Relaxed structures: Fm-3m BaO(100) on Fm-3m CaSe(100)

5 cells of BaO(100) on 4 of CaSe(100), with [031] along [011]; the film is strained by −4.0% and −4.0% in the plane and +3.2% along its normal. The learned potential PET-MAD placed the film on the substrate, for up to three pairs of terminations. DFT then relaxed up to 6 Å on each side of the interface, with the rest of the substrate held and the rest of the film rigid, and the same atoms of each slab alone.

The interface (35 Ba, 28 Ca, 35 O and 28 Se atoms), relaxed in r2SCAN+rVV10:
126
Lattice="8.3727 0 0 0 8.3727 0 0 0 51.84" pbc="T T F"
Se 2.094 2.092 6.737
Se 6.28 2.092 6.737
Se 2.094 6.279 6.737
Se 6.28 6.279 6.737
Ca 0.001 4.185 6.849
Ca 4.187 4.185 6.849
Ca 0.001 8.372 6.849
Ca 4.187 8.372 6.849
Se 4.185 -0.001 9.743
Se 8.371 -0.001 9.743
Ca 2.094 2.093 9.702
Ca 6.28 2.093 9.702
Se 4.185 4.186 9.743
Se 8.371 4.186 9.743
Ca 2.094 6.279 9.702
Ca 6.28 6.279 9.702
Ca 0 0 12.681
Ca 4.186 0 12.681
Se 2.093 2.093 12.681
Se 6.279 2.093 12.681
Ca 0 4.186 12.681
Ca 4.186 4.186 12.681
Se 2.093 6.279 12.681
Se 6.279 6.279 12.681
Se 0 0 15.641
Se 4.186 0 15.641
Ca 2.093 2.093 15.641
Ca 6.279 2.093 15.641
Se 0 4.186 15.641
Se 4.186 4.186 15.641
Ca 2.093 6.279 15.641
Ca 6.279 6.279 15.641
Ca 0 0 18.602
Ca 4.186 0 18.602
Se 2.093 2.093 18.602
Se 6.279 2.093 18.602
Ca 0 4.186 18.602
Ca 4.186 4.186 18.602
Se 2.093 6.279 18.602
Se 6.279 6.279 18.602
Se 0.001 0 21.53
Se 0.001 4.187 21.488
Se 4.187 4.187 21.53
Se 4.187 0.001 21.603
Ca 2.119 2.063 21.573
Ca 6.249 2.068 21.573
Ca 2.125 6.306 21.574
Ca 6.254 6.311 21.574
Ca 0.001 4.188 24.274
Ca 0.002 0.001 24.355
Ca 4.186 4.188 24.355
Se 2.043 2.112 24.594
Se 6.298 2.146 24.594
Se 2.078 6.23 24.596
Se 6.332 6.263 24.596
Ca 4.19 0.004 24.992
O 4.195 0.011 27.172
Ba 1.697 0.908 27.962
Ba 5.093 2.514 27.963
Ba 0.013 4.202 28.001
Ba 3.305 5.886 27.963
Ba 6.698 7.493 27.964
O 7.595 1.645 28.281
O 2.568 3.411 28.28
O 5.829 4.989 28.284
O 0.8 6.758 28.282
O 0.013 4.201 30.693
O 1.758 0.858 30.771
Ba 7.58 1.675 30.841
O 5.042 2.454 30.766
Ba 2.539 3.396 30.84
Ba 5.859 5.005 30.842
O 3.356 5.947 30.769
Ba 0.817 6.728 30.841
O 6.638 7.544 30.766
Ba 4.198 0.014 30.992
O 4.199 0.015 33.733
Ba 1.687 0.852 33.733
O 7.548 1.69 33.733
Ba 5.036 2.527 33.733
O 2.524 3.364 33.733
Ba 0.012 4.202 33.733
O 5.873 5.039 33.733
Ba 3.361 5.876 33.733
O 0.85 6.713 33.733
Ba 6.711 7.551 33.733
Ba 4.199 0.015 36.579
O 1.687 0.852 36.579
Ba 7.548 1.69 36.579
O 5.036 2.527 36.579
Ba 2.524 3.364 36.579
O 0.012 4.202 36.579
Ba 5.873 5.039 36.579
O 3.361 5.876 36.579
Ba 0.85 6.713 36.579
O 6.711 7.551 36.579
O 4.199 0.015 39.425
Ba 1.687 0.852 39.425
O 7.548 1.69 39.425
Ba 5.036 2.527 39.425
O 2.524 3.364 39.425
Ba 0.012 4.202 39.425
O 5.873 5.039 39.425
Ba 3.361 5.876 39.425
O 0.85 6.713 39.425
Ba 6.711 7.551 39.425
Ba 4.198 0.016 42.285
Ba 7.547 1.691 42.285
Ba 2.523 3.365 42.285
Ba 5.873 5.04 42.285
Ba 0.849 6.714 42.285
O 1.683 0.856 42.357
O 5.032 2.53 42.357
O 0.009 4.205 42.357
O 3.358 5.879 42.357
O 6.707 7.554 42.357
O 4.198 0.009 44.928
O 7.547 1.684 44.928
O 2.523 3.358 44.928
O 5.872 5.033 44.928
O 0.849 6.707 44.928
Ba 1.688 0.85 45.123
Ba 5.037 2.524 45.123
Ba 0.013 4.199 45.123
Ba 3.363 5.873 45.123
Ba 6.712 7.548 45.123

The strained slab of Fm-3m BaO(100) alone (35 Ba and 35 O atoms), relaxed in r2SCAN+rVV10:
70
Lattice="8.3727 0 0 0 8.3727 0 0 0 30.24" pbc="T T F"
Ba 1.691 0.855 6.585
Ba 5.04 2.53 6.585
Ba 0.017 4.204 6.585
Ba 3.366 5.879 6.585
Ba 6.715 7.553 6.585
O 4.203 0.017 6.769
O 7.552 1.692 6.769
O 2.529 3.366 6.769
O 5.878 5.041 6.769
O 0.854 6.715 6.769
O 1.691 0.856 9.296
O 5.04 2.53 9.296
O 0.016 4.205 9.296
O 3.365 5.879 9.296
O 6.715 7.554 9.296
Ba 4.203 0.018 9.415
Ba 7.552 1.693 9.415
Ba 2.528 3.367 9.415
Ba 5.877 5.042 9.415
Ba 0.854 6.716 9.415
O 4.204 0.019 12.274
Ba 1.693 0.857 12.274
O 7.553 1.694 12.274
Ba 5.042 2.531 12.274
O 2.53 3.369 12.274
Ba 0.018 4.206 12.274
O 5.879 5.043 12.274
Ba 3.367 5.88 12.274
O 0.855 6.718 12.274
Ba 6.716 7.555 12.274
Ba 4.204 0.019 15.12
O 1.693 0.857 15.12
Ba 7.553 1.694 15.12
O 5.042 2.531 15.12
Ba 2.53 3.369 15.12
O 0.018 4.206 15.12
Ba 5.879 5.043 15.12
O 3.367 5.88 15.12
Ba 0.855 6.718 15.12
O 6.716 7.555 15.12
O 4.204 0.019 17.966
Ba 1.693 0.857 17.966
O 7.553 1.694 17.966
Ba 5.042 2.531 17.966
O 2.53 3.369 17.966
Ba 0.018 4.206 17.966
O 5.879 5.043 17.966
Ba 3.367 5.88 17.966
O 0.855 6.718 17.966
Ba 6.716 7.555 17.966
Ba 4.204 0.02 20.826
Ba 7.553 1.695 20.826
Ba 2.529 3.369 20.826
Ba 5.878 5.044 20.826
Ba 0.855 6.719 20.826
O 1.689 0.86 20.899
O 5.038 2.534 20.899
O 0.014 4.209 20.899
O 3.364 5.883 20.899
O 6.713 7.558 20.899
O 4.203 0.013 23.469
O 7.553 1.688 23.469
O 2.529 3.362 23.469
O 5.878 5.037 23.469
O 0.854 6.712 23.469
Ba 1.694 0.854 23.665
Ba 5.043 2.529 23.665
Ba 0.019 4.203 23.665
Ba 3.368 5.878 23.665
Ba 6.717 7.552 23.665
